Relaxed surfaces of Na2MgCl4 (Imma)

Miller indices refer to the conventional cell with roughly a = 7.8 Å, b = 7.6 Å, c = 11.5 Å. A slab's termination, or an adsorbate's site, needn't be the most stable one. Unless it was free, the lattice is the bulk crystal's, which may come from another functional.

A (110) slab (32 Cl, 8 Mg and 16 Na atoms), relaxed in r2SCAN+rVV10 with the first 26 atoms held:
56
Lattice="7.895 0 0 0.8708 15.7661 0 0 0 25.6706" pbc="T T F"
Cl 6.02 1.909 11.328
Cl 6.456 9.792 11.328
Cl 6.445 6.298 11.45
Cl 6.88 14.181 11.45
Na 3.868 0.084 11.479
Mg 7.815 0.084 11.479
Cl 1.726 1.754 11.508
Na 4.303 7.967 11.479
Mg 8.251 7.967 11.479
Cl 2.161 9.637 11.508
Cl 2.151 6.142 11.63
Cl 2.586 14.025 11.63
Na 6.114 4.118 12.835
Na 6.55 12.001 12.835
Cl 0.022 0.049 14.041
Cl 0.457 7.932 14.041
Na 1.963 2.097 14.192
Cl 0.414 4.328 14.221
Mg 2.181 6.039 14.192
Cl 3.947 7.75 14.163
Na 2.398 9.98 14.192
Cl 0.849 12.211 14.221
Mg 2.616 13.922 14.192
Cl 4.382 15.633 14.163
Cl 3.904 4.146 14.342
Cl 4.339 12.029 14.342
Cl 8.085 11.311 8.079
Na 2.024 1.533 8.421
Cl 7.665 3.53 8.35
Cl 4.296 0.172 8.549
Cl 4.619 8.167 8.61
Cl 4.098 3.621 8.743
Cl 4.723 11.642 8.737
Na 6.115 5.908 8.774
Na 6.677 13.527 8.806
Cl 7.693 0.121 8.916
Mg 5.902 1.935 8.935
Mg 6.36 9.872 8.904
Na 2.48 10.106 8.869
Cl 8.146 7.948 8.955
Na 1.724 4.135 10.142
Na 6.728 15.532 15.523
Na 6.063 7.828 15.853
Cl 2.18 5.855 16.71
Mg 4.472 11.894 16.736
Cl 2.58 13.908 16.71
Mg 3.9 4.066 16.752
Cl 5.469 2.085 16.914
Na 7.819 4.08 16.904
Cl 6.271 10.307 16.881
Na 8.378 11.969 16.929
Cl 2.064 2.427 17.074
Cl 2.68 10.424 17.113
Cl 5.664 5.563 17.348
Na 3.382 0.156 17.358
Cl 5.995 13.73 17.369

A (010) slab (24 Cl, 6 Mg and 12 Na atoms), relaxed in r2SCAN+rVV10:
42
Lattice="7.756 0 0 0 11.469 0 0 0 26.2886" pbc="T T F"
Cl 0 3.605 7.101
Cl 0 7.932 7.309
Mg 0 5.707 7.989
Na 0 1.638 9.066
Na 3.878 4.002 9.228
Na 1.78 8.791 9.315
Na 5.976 8.791 9.315
Cl 1.842 5.789 9.517
Cl 5.914 5.789 9.517
Cl 2.046 11.452 9.472
Cl 5.71 11.452 9.472
Cl 3.878 8.897 10.991
Mg 3.878 11.439 11.134
Cl 0 3.263 11.225
Cl 0 8.148 11.24
Cl 3.878 2.478 11.283
Mg 0 5.701 11.386
Na 1.916 2.736 13.144
Na 5.84 2.736 13.144
Cl 1.762 5.637 13.144
Cl 5.994 5.637 13.144
Na 3.878 7.384 13.144
Na 0 10.01 13.144
Cl 2.231 11.421 13.144
Cl 5.525 11.421 13.144
Mg 0 5.701 14.903
Cl 3.878 2.478 15.006
Cl 0 8.148 15.049
Cl 0 3.263 15.064
Mg 3.878 11.439 15.155
Cl 3.878 8.897 15.297
Cl 1.842 5.789 16.772
Cl 5.914 5.789 16.772
Cl 2.046 11.452 16.817
Cl 5.71 11.452 16.817
Na 1.78 8.791 16.974
Na 5.976 8.791 16.974
Na 3.878 4.002 17.061
Na 0 1.638 17.223
Mg 0 5.707 18.3
Cl 0 7.932 18.98
Cl 0 3.605 19.188

A (110) slab (16 Cl, 4 Mg and 8 Na atoms), relaxed in r2SCAN+rVV10 with the first 14 atoms held:
28
Lattice="7.895 0 0 -0.4354 7.883 0 0 0 24.4649" pbc="T T F"
Na 3.854 1.836 10.123
Cl 5.657 5.906 11.328
Cl 1.251 6.088 11.45
Cl 6.049 1.626 11.508
Na 7.597 3.857 11.479
Mg 7.38 7.799 11.479
Cl 1.643 1.809 11.63
Na 3.446 5.878 12.835
Cl 7.845 0.019 14.041
Cl 3.551 0.175 14.221
Mg 1.745 1.844 14.192
Na 5.693 1.844 14.192
Cl -0.06 3.514 14.163
Cl 3.54 3.669 14.342
Cl 4.073 7.621 8.362
Na 6.368 1.934 8.472
Cl 4.124 4.041 8.548
Cl 7.558 4.297 8.521
Na 1.919 5.869 8.89
Cl -0.41 7.695 8.876
Mg 5.72 5.873 8.959
Cl 1.84 1.94 16.689
Mg 3.621 3.825 16.795
Cl 5.266 5.597 16.793
Na 7.502 3.997 16.883
Cl 5.335 2.116 17.041
Na 3.359 7.614 16.974
Cl 1.905 5.318 17.514

A (211) slab (32 Cl, 8 Mg and 16 Na atoms), relaxed in r2SCAN+rVV10 with the first 22 atoms held:
56
Lattice="7.895 0 0 3.2146 12.9331 0 0 0 28.774" pbc="T T F"
Na 3.446 8.18 11.827
Cl 7.41 10.524 12.072
Cl 3.115 10.74 12.17
Cl 6.049 3.764 12.406
Cl 1.643 3.981 12.44
Mg 7.815 2.199 13.097
Cl 6.092 0.418 13.754
Cl 1.687 0.634 13.788
Cl 7.835 6.591 14.024
Cl 3.54 6.808 14.121
Na 7.504 9.151 14.367
Mg 1.745 5.088 14.75
Na 5.693 5.088 14.75
Na 3.352 11.554 14.75
Na 3.881 1.025 15.134
Cl 7.845 3.368 15.379
Cl 3.551 3.584 15.477
Cl 9.699 9.542 15.712
Cl 5.293 9.758 15.746
Mg 3.57 7.976 16.404
Cl 1.847 6.195 17.061
Cl 5.337 6.411 17.095
Cl 3.92 7.426 7.148
Cl 7.379 8.005 7.6
Na 1.754 6.201 8.116
Mg 5.668 6.42 8.439
Na 3.295 9.642 8.43
Cl 7.467 4.75 8.755
Cl 4.063 4.583 9.022
Cl 5.543 10.77 9.079
Cl 9.127 11.109 9.143
Na 6.063 2.551 9.336
Mg 7.417 9.391 9.684
Cl 9.283 7.757 10.359
Cl 4.277 0.838 10.558
Cl 5.751 7.533 10.623
Cl 7.789 1.07 10.81
Na 3.749 3.25 11.311
Na 5.282 12.266 11.309
Na 7.706 5.735 11.385
Mg 9.209 12.222 11.409
Na 7.616 7.668 17.146
Cl 3.545 12.437 17.252
Cl 7.125 12.406 17.278
Na 8.096 2.083 17.854
Na 3.801 4.379 18.068
Mg 5.256 10.88 18.115
Na 9.403 11.007 18.291
Cl 5.576 2.435 18.476
Cl 3.576 9.138 18.649
Cl 7.164 9.423 18.985
Mg 3.939 0.851 19.322
Cl 2.297 2.604 19.401
Cl 5.308 12.178 20.216
Cl 8.811 12.56 20.576
Na 7.159 10.694 21.275

A (001) slab (16 Cl, 4 Mg and 8 Na atoms), relaxed in r2SCAN+rVV10 with the first 12 atoms held:
28
Lattice="7.5917 0 0 0 7.756 0 0 0 24.8014" pbc="T T F"
Na 1.898 1.939 10.327
Na 1.898 5.817 10.327
Cl 0.041 0 10.735
Cl 3.755 0 10.735
Na 5.694 3.878 11.657
Cl 1.898 1.724 13.145
Cl 1.898 6.032 13.145
Mg 0 0 13.194
Mg 3.796 0 13.194
Cl 5.694 1.724 13.243
Cl 5.694 6.032 13.243
Na 1.898 3.878 14.731
Cl 5.694 2.264 7.316
Cl 5.694 5.488 7.311
Cl 1.898 2.241 7.401
Cl 1.898 5.512 7.398
Mg 0.016 3.877 7.677
Mg 3.78 3.877 7.677
Na 5.694 7.752 8.863
Cl 0.075 3.881 10.055
Cl 3.721 3.881 10.055
Cl 3.807 0.18 15.672
Cl 7.58 0.18 15.672
Na 5.694 2.309 15.978
Na 5.694 6.007 15.987
Cl 0.005 4.251 16.482
Cl 3.791 4.251 16.482
Na 1.898 6.276 16.649

A (121) slab (64 Cl, 16 Mg and 32 Na atoms), relaxed in r2SCAN+rVV10 with the first 42 atoms held:
112
Lattice="13.5145 0 0 3.9425 15.29 0 0 0 27.8923" pbc="T T F"
Cl 10.21 2.634 11.646
Cl 12.182 10.279 11.646
Na 8.69 7.558 11.874
Na 10.661 15.203 11.874
Mg 11.242 0.503 12.312
Mg 5.471 4.326 12.312
Na 12.228 4.326 12.312
Mg 13.214 8.148 12.312
Mg 7.442 11.971 12.312
Na 14.199 11.971 12.312
Na 2.251 1.094 12.75
Na 4.223 8.739 12.75
Cl 6.525 2.23 13.048
Cl 14.246 6.018 12.978
Cl 8.497 9.875 13.048
Cl 16.217 13.663 12.978
Cl 13.238 1.842 13.206
Cl 7.508 5.58 13.234
Cl 15.209 9.487 13.206
Cl 9.48 13.225 13.234
Na 8.89 3.22 13.946
Na 10.861 10.865 13.946
Cl 10.271 0.859 14.658
Cl 4.541 4.597 14.687
Cl 12.242 8.504 14.658
Cl 6.512 12.242 14.687
Cl 11.254 4.21 14.845
Cl 13.225 11.855 14.845
Cl 3.534 0.421 14.914
Cl 5.505 8.066 14.914
Na 2.013 5.346 15.142
Na 3.984 12.991 15.142
Na 5.551 2.113 15.58
Mg 12.308 2.113 15.58
Mg 6.537 5.936 15.58
Na 7.522 9.758 15.58
Mg 14.28 9.758 15.58
Mg 8.508 13.581 15.58
Na 11.06 6.526 16.018
Na 13.032 14.171 16.018
Cl 7.569 3.805 16.246
Cl 9.54 11.45 16.246
Na 9.121 7.531 7.498
Cl 10.046 1.023 7.913
Cl 11.456 8.537 8.048
Cl 3.473 4.664 8.245
Cl 5.484 12.34 8.221
Cl 10.061 5.293 8.395
Cl 4.371 8.958 8.445
Cl 12.072 13.194 8.35
Na 12.888 2.022 8.465
Cl 2.095 1.363 8.639
Na 15.389 9.744 8.671
Na 7.343 14.231 9.005
Na 5.314 6.459 9.083
Mg 13.987 14.284 9.197
Mg 4.046 2.619 9.325
Na 8.834 2.961 9.348
Mg 11.98 6.513 9.289
Mg 6.186 10.356 9.296
Cl 7.502 8.246 9.423
Na 11.026 11 9.354
Cl 5.456 0.706 9.505
Cl 13.188 4.456 9.617
Cl 15.178 12.148 9.647
Cl 6.405 4.058 10.007
Cl 14.147 7.762 9.989
Cl 8.366 11.584 9.958
Cl 12.289 0.081 10.124
Na 2.061 5.432 10.547
Na 4.079 13.101 10.562
Cl 5.351 10.764 11.536
Cl 13.177 14.516 11.522
Cl 3.353 3.18 11.597
Cl 4.401 6.438 11.582
Cl 11.188 6.827 11.562
Cl 6.433 14.051 11.551
Cl 13.318 0.033 16.342
Cl 8.562 7.257 16.33
Cl 15.35 7.646 16.311
Cl 2.882 10.904 16.296
Cl 0.885 3.32 16.356
Cl 10.516 14.858 16.37
Na 2.157 0.983 17.33
Na 4.174 8.652 17.345
Cl 7.461 14.003 17.768
Cl 11.384 2.5 17.934
Cl 5.603 6.322 17.903
Cl 13.346 10.027 17.885
Cl 4.572 1.936 18.245
Cl 6.563 9.628 18.275
Cl 14.294 13.378 18.388
Na 8.724 3.084 18.538
Cl 12.248 5.838 18.469
Na 10.916 11.123 18.545
Mg 13.564 3.728 18.596
Mg 7.771 7.571 18.603
Mg 15.704 11.465 18.568
Mg 9.706 15.09 18.696
Na 14.437 7.625 18.809
Na 16.35 15.143 18.887
Na 4.361 4.34 19.221
Cl 4.14 12.721 19.253
Cl 1.865 5.126 19.448
Na 6.862 12.062 19.427
Cl 7.678 0.89 19.542
Cl 9.69 8.791 19.497
Cl 2.763 9.42 19.647
Cl 0.752 1.744 19.671
Cl 8.294 5.547 19.844
Cl 9.704 13.061 19.979
Na 10.629 6.553 20.394
